Relaxed structures from a DFT study of Rh(CH2CHCH2)(CO)2 adsorbed on Rh(211)

They can include metastable forms and reference structures, such as a clean host or a free molecule. Learned potentials proposed many of the starting structures, and made any amorphous part.

A slab (C5H5O2Rh73), relaxed in rev-vdW-DF2 with the first 36 atoms held:
85
Lattice="10.4379 0 0 -2.0876 10.227 0 0 0 25" pbc="T T F"
Rh 9.394 0.852 6
Rh 7.307 2.557 6
Rh 5.219 4.261 6
Rh 3.131 5.966 6
Rh 1.044 7.67 6
Rh -1.044 9.375 6
Rh 3.479 0 6.778
Rh 1.392 1.704 6.778
Rh -0.696 3.409 6.778
Rh 7.654 5.114 6.778
Rh 5.567 6.818 6.778
Rh 3.479 8.523 6.778
Rh 5.915 0.852 7.556
Rh 3.827 2.557 7.556
Rh 1.74 4.261 7.556
Rh -0.348 5.966 7.556
Rh 8.002 7.67 7.556
Rh 5.915 9.375 7.556
Rh 0 0 8.334
Rh 8.35 1.704 8.334
Rh 6.263 3.409 8.334
Rh 4.175 5.114 8.334
Rh 2.088 6.818 8.334
Rh 0 8.523 8.334
Rh 2.436 0.852 9.112
Rh 0.348 2.557 9.112
Rh 8.698 4.261 9.112
Rh 6.611 5.966 9.112
Rh 4.523 7.67 9.112
Rh 2.436 9.375 9.112
Rh 6.959 0 9.89
Rh 4.871 1.704 9.89
Rh 2.783 3.409 9.89
Rh 0.696 5.114 9.89
Rh -1.392 6.818 9.89
Rh 6.959 8.523 9.89
Rh 7.304 2.541 10.643
Rh 3.11 5.962 10.632
Rh 1.028 7.661 10.647
Rh 9.389 0.835 10.655
Rh 5.205 4.248 10.651
Rh -1.052 9.365 10.652
Rh 1.382 1.681 11.406
Rh 9.727 3.386 11.404
Rh 7.628 5.097 11.418
Rh 5.552 6.792 11.416
Rh 3.465 8.505 11.401
Rh 1.37 10.208 11.402
Rh 5.907 0.866 12.191
Rh 3.833 2.55 12.203
Rh 1.746 4.259 12.183
Rh -0.35 5.966 12.178
Rh 7.979 7.649 12.194
Rh 5.928 9.379 12.178
Rh 0.01 0.002 13.047
Rh 8.349 1.695 13.028
Rh 6.286 3.389 12.98
Rh 4.156 5.127 12.968
Rh 2.086 6.818 13.016
Rh -0.002 8.517 13.038
Rh 2.436 0.835 13.712
Rh 0.346 2.55 13.699
Rh 8.709 4.252 13.699
Rh 4.514 7.679 13.697
Rh 2.414 9.352 13.69
Rh 6.587 5.958 13.914
Rh 0.65 5.091 14.42
Rh -1.386 6.793 14.416
Rh 6.953 8.53 14.417
Rh 4.805 10.168 14.444
Rh 4.872 1.631 14.522
Rh 2.72 3.413 14.5
Rh 5.183 4.174 15.278
C 6.253 5.767 15.899
C 3.371 4.502 16.049
C 6.877 0.739 16.375
H 7.875 1.177 16.515
C 5.766 1.654 16.583
H 4.827 1.205 16.948
C 5.984 3.047 16.921
O 6.553 6.317 16.897
H 4.668 9.985 16.869
H 7.038 3.338 17.008
O 2.899 5.088 16.958
H 5.368 3.426 17.746

A slab (C5H5O2Rh73), relaxed in rev-vdW-DF2 with the first 36 atoms held:
85
Lattice="10.4379 0 0 -2.0876 10.227 0 0 0 25" pbc="T T F"
Rh 9.394 0.852 6
Rh 7.307 2.557 6
Rh 5.219 4.261 6
Rh 3.131 5.966 6
Rh 1.044 7.67 6
Rh -1.044 9.375 6
Rh 3.479 0 6.778
Rh 1.392 1.704 6.778
Rh -0.696 3.409 6.778
Rh 7.654 5.114 6.778
Rh 5.567 6.818 6.778
Rh 3.479 8.523 6.778
Rh 5.915 0.852 7.556
Rh 3.827 2.557 7.556
Rh 1.74 4.261 7.556
Rh -0.348 5.966 7.556
Rh 8.002 7.67 7.556
Rh 5.915 9.375 7.556
Rh 0 0 8.334
Rh 8.35 1.704 8.334
Rh 6.263 3.409 8.334
Rh 4.175 5.114 8.334
Rh 2.088 6.818 8.334
Rh 0 8.523 8.334
Rh 2.436 0.852 9.112
Rh 0.348 2.557 9.112
Rh 8.698 4.261 9.112
Rh 6.611 5.966 9.112
Rh 4.523 7.67 9.112
Rh 2.436 9.375 9.112
Rh 6.959 0 9.89
Rh 4.871 1.704 9.89
Rh 2.783 3.409 9.89
Rh 0.696 5.114 9.89
Rh -1.392 6.818 9.89
Rh 6.959 8.523 9.89
Rh 7.291 2.546 10.645
Rh 5.204 4.249 10.645
Rh -1.041 9.358 10.635
Rh 9.383 0.842 10.66
Rh 3.122 5.954 10.652
Rh 1.04 7.651 10.651
Rh 1.367 1.687 11.415
Rh 9.727 3.382 11.416
Rh 7.638 5.093 11.398
Rh 5.547 6.796 11.402
Rh 3.468 8.496 11.405
Rh 1.381 10.208 11.4
Rh 5.929 0.85 12.183
Rh 3.826 2.557 12.178
Rh 1.714 4.247 12.198
Rh -0.359 5.973 12.2
Rh 7.993 7.68 12.182
Rh 5.918 9.375 12.188
Rh 8.347 1.706 13.027
Rh 6.263 3.405 13.018
Rh 4.172 5.105 13.034
Rh 2.095 6.822 13.044
Rh 0.012 8.534 13.011
Rh -2.067 10.208 12.984
Rh 2.451 0.843 13.696
Rh 8.678 4.27 13.692
Rh 6.586 5.924 13.688
Rh 4.524 7.646 13.709
Rh 2.437 9.369 13.699
Rh 0.329 2.558 13.898
Rh 4.833 1.679 14.42
Rh 2.794 3.383 14.417
Rh 0.675 5.135 14.422
Rh 9.038 6.802 14.437
Rh 6.953 8.434 14.472
Rh 4.813 10.21 14.494
Rh 9.398 0.744 15.356
C -0.063 2.451 15.853
C 7.534 1.09 16.034
C 8.081 8.077 16.223
H -1.458 7.366 16.296
H -0.916 9.721 16.371
C 8.486 9.442 16.591
O 0.181 3.08 16.823
O 7.021 1.67 16.925
H 7.287 7.644 16.854
C 9.799 0.055 17.409
H -0.169 0.877 17.949
H 6.793 9.891 17.853

A slab (C5H5O2Rh73), relaxed in rev-vdW-DF2 with the first 36 atoms held:
85
Lattice="10.4379 0 0 -2.0876 10.227 0 0 0 25" pbc="T T F"
Rh 9.394 0.852 6
Rh 7.307 2.557 6
Rh 5.219 4.261 6
Rh 3.131 5.966 6
Rh 1.044 7.67 6
Rh -1.044 9.375 6
Rh 3.479 0 6.778
Rh 1.392 1.704 6.778
Rh -0.696 3.409 6.778
Rh 7.654 5.114 6.778
Rh 5.567 6.818 6.778
Rh 3.479 8.523 6.778
Rh 5.915 0.852 7.556
Rh 3.827 2.557 7.556
Rh 1.74 4.261 7.556
Rh -0.348 5.966 7.556
Rh 8.002 7.67 7.556
Rh 5.915 9.375 7.556
Rh 0 0 8.334
Rh 8.35 1.704 8.334
Rh 6.263 3.409 8.334
Rh 4.175 5.114 8.334
Rh 2.088 6.818 8.334
Rh 0 8.523 8.334
Rh 2.436 0.852 9.112
Rh 0.348 2.557 9.112
Rh 8.698 4.261 9.112
Rh 6.611 5.966 9.112
Rh 4.523 7.67 9.112
Rh 2.436 9.375 9.112
Rh 6.959 0 9.89
Rh 4.871 1.704 9.89
Rh 2.783 3.409 9.89
Rh 0.696 5.114 9.89
Rh -1.392 6.818 9.89
Rh 6.959 8.523 9.89
Rh 7.306 2.543 10.646
Rh 3.111 5.958 10.63
Rh 1.028 7.66 10.645
Rh 9.389 0.834 10.653
Rh 5.203 4.248 10.653
Rh -1.053 9.366 10.651
Rh 1.384 1.681 11.405
Rh 9.733 3.391 11.401
Rh 7.631 5.099 11.415
Rh 5.554 6.791 11.412
Rh 3.461 8.503 11.399
Rh 1.373 10.206 11.401
Rh 5.913 0.856 12.188
Rh 3.843 2.539 12.22
Rh 1.752 4.257 12.181
Rh -0.35 5.969 12.178
Rh 7.977 7.653 12.197
Rh 5.902 9.383 12.196
Rh 0.008 0.008 13.045
Rh 8.36 1.713 13.018
Rh 6.283 3.388 12.976
Rh 4.163 5.127 12.979
Rh 2.087 6.815 13.014
Rh -0.006 8.516 13.035
Rh 2.425 0.829 13.708
Rh 0.35 2.556 13.698
Rh 8.713 4.255 13.699
Rh 4.506 7.669 13.689
Rh 2.411 9.339 13.678
Rh 6.595 5.962 13.912
Rh 0.657 5.093 14.418
Rh -1.383 6.798 14.418
Rh 6.934 8.536 14.415
Rh 4.879 10.186 14.443
Rh 4.833 1.624 14.546
Rh 2.736 3.423 14.499
Rh 5.226 4.175 15.296
C 6.351 5.729 15.906
C 3.389 4.558 16.006
C 5.73 0.61 16.269
H 6.851 0.47 16.385
H 3.066 9.96 16.575
C 5.252 1.883 16.747
H 7.125 2.967 16.764
C 6.046 3.07 16.94
O 2.947 5.191 16.9
O 6.711 6.254 16.898
H 4.264 1.877 17.22
H 5.798 3.676 17.818

A slab (C5H5O2Rh73), relaxed in rev-vdW-DF2 with the first 36 atoms held:
85
Lattice="10.4379 0 0 -2.0876 10.227 0 0 0 25" pbc="T T F"
Rh 9.394 0.852 6
Rh 7.307 2.557 6
Rh 5.219 4.261 6
Rh 3.131 5.966 6
Rh 1.044 7.67 6
Rh -1.044 9.375 6
Rh 3.479 0 6.778
Rh 1.392 1.704 6.778
Rh -0.696 3.409 6.778
Rh 7.654 5.114 6.778
Rh 5.567 6.818 6.778
Rh 3.479 8.523 6.778
Rh 5.915 0.852 7.556
Rh 3.827 2.557 7.556
Rh 1.74 4.261 7.556
Rh -0.348 5.966 7.556
Rh 8.002 7.67 7.556
Rh 5.915 9.375 7.556
Rh 0 0 8.334
Rh 8.35 1.704 8.334
Rh 6.263 3.409 8.334
Rh 4.175 5.114 8.334
Rh 2.088 6.818 8.334
Rh 0 8.523 8.334
Rh 2.436 0.852 9.112
Rh 0.348 2.557 9.112
Rh 8.698 4.261 9.112
Rh 6.611 5.966 9.112
Rh 4.523 7.67 9.112
Rh 2.436 9.375 9.112
Rh 6.959 0 9.89
Rh 4.871 1.704 9.89
Rh 2.783 3.409 9.89
Rh 0.696 5.114 9.89
Rh -1.392 6.818 9.89
Rh 6.959 8.523 9.89
Rh 9.397 0.835 10.635
Rh 5.203 4.25 10.645
Rh 3.117 5.953 10.645
Rh 7.295 2.546 10.66
Rh 1.035 7.659 10.652
Rh -1.048 9.355 10.651
Rh 1.381 1.685 11.4
Rh 9.717 3.391 11.415
Rh 7.639 5.086 11.416
Rh 5.551 6.797 11.398
Rh 3.46 8.501 11.402
Rh 1.381 10.201 11.405
Rh 5.918 0.852 12.188
Rh 3.842 2.554 12.183
Rh 1.738 4.261 12.178
Rh -0.373 5.952 12.198
Rh 7.992 7.677 12.2
Rh 5.905 9.384 12.182
Rh 0.012 0.011 13.011
Rh 8.371 1.685 12.984
Rh 6.259 3.411 13.027
Rh 4.175 5.11 13.018
Rh 2.085 6.809 13.034
Rh 0.008 8.527 13.044
Rh 2.437 0.846 13.699
Rh 0.364 2.548 13.696
Rh 6.59 5.974 13.692
Rh 4.499 7.628 13.688
Rh 2.437 9.351 13.709
Rh 8.679 4.263 13.897
Rh 2.746 3.383 14.42
Rh 0.706 5.088 14.417
Rh 9.025 6.839 14.422
Rh 6.951 8.506 14.437
Rh 4.814 1.687 14.494
Rh 4.865 10.138 14.472
Rh 7.31 2.448 15.356
C 8.289 4.155 15.852
C 5.447 2.795 16.034
C 5.993 9.78 16.223
H 6.89 9.069 16.297
H 9.522 1.196 16.369
C 8.486 0.918 16.59
O 8.535 4.783 16.823
O 4.935 3.375 16.925
H 5.198 9.349 16.854
C 7.713 1.759 17.409
H 6.795 1.369 17.855
H 8.185 2.581 17.947

A slab (C5H5O2Rh73), relaxed in rev-vdW-DF2 with the first 36 atoms held:
85
Lattice="10.4379 0 0 -2.0876 10.227 0 0 0 25" pbc="T T F"
Rh 9.394 0.852 6
Rh 7.307 2.557 6
Rh 5.219 4.261 6
Rh 3.131 5.966 6
Rh 1.044 7.67 6
Rh -1.044 9.375 6
Rh 3.479 0 6.778
Rh 1.392 1.704 6.778
Rh -0.696 3.409 6.778
Rh 7.654 5.114 6.778
Rh 5.567 6.818 6.778
Rh 3.479 8.523 6.778
Rh 5.915 0.852 7.556
Rh 3.827 2.557 7.556
Rh 1.74 4.261 7.556
Rh -0.348 5.966 7.556
Rh 8.002 7.67 7.556
Rh 5.915 9.375 7.556
Rh 0 0 8.334
Rh 8.35 1.704 8.334
Rh 6.263 3.409 8.334
Rh 4.175 5.114 8.334
Rh 2.088 6.818 8.334
Rh 0 8.523 8.334
Rh 2.436 0.852 9.112
Rh 0.348 2.557 9.112
Rh 8.698 4.261 9.112
Rh 6.611 5.966 9.112
Rh 4.523 7.67 9.112
Rh 2.436 9.375 9.112
Rh 6.959 0 9.89
Rh 4.871 1.704 9.89
Rh 2.783 3.409 9.89
Rh 0.696 5.114 9.89
Rh -1.392 6.818 9.89
Rh 6.959 8.523 9.89
Rh 9.379 0.843 10.645
Rh 3.13 5.949 10.647
Rh -1.062 9.367 10.632
Rh 7.299 2.548 10.652
Rh 5.214 4.244 10.65
Rh 1.032 7.656 10.657
Rh 1.374 1.684 11.399
Rh 9.724 3.391 11.4
Rh 7.645 5.088 11.408
Rh 5.555 6.798 11.4
Rh 3.462 8.511 11.407
Rh 1.379 10.198 11.414
Rh 5.896 0.829 12.194
Rh 3.826 2.557 12.178
Rh 1.726 4.267 12.19
Rh -0.337 5.95 12.218
Rh 8.011 7.667 12.179
Rh 5.912 9.376 12.179
Rh 8.348 1.698 13.035
Rh 6.265 3.41 13.042
Rh 4.176 5.118 13.023
Rh 2.106 6.8 12.972
Rh -0.017 8.536 12.982
Rh -2.088 10.224 13.013
Rh 2.424 0.857 13.692
Rh 0.339 2.526 13.682
Rh 8.685 4.238 13.707
Rh 6.608 5.962 13.698
Rh 4.53 7.66 13.699
Rh 2.421 9.368 13.91
Rh 4.848 1.716 14.417
Rh 2.775 3.361 14.403
Rh 6.917 8.502 14.416
Rh 4.881 10.203 14.419
Rh 8.986 6.829 14.49
Rh 0.688 5.02 14.56
Rh 1.057 7.56 15.289
C 2.17 9.114 15.911
C -0.765 7.968 15.984
H 0.278 3.314 16.65
C 0.261 4.404 16.586
H 2.42 4.553 16.577
C 1.479 5.125 16.66
H -0.66 4.877 16.94
O -1.236 8.602 16.863
O 2.536 9.642 16.898
C 1.61 6.511 17.082
H 2.631 6.814 17.333
H 0.88 6.843 17.829
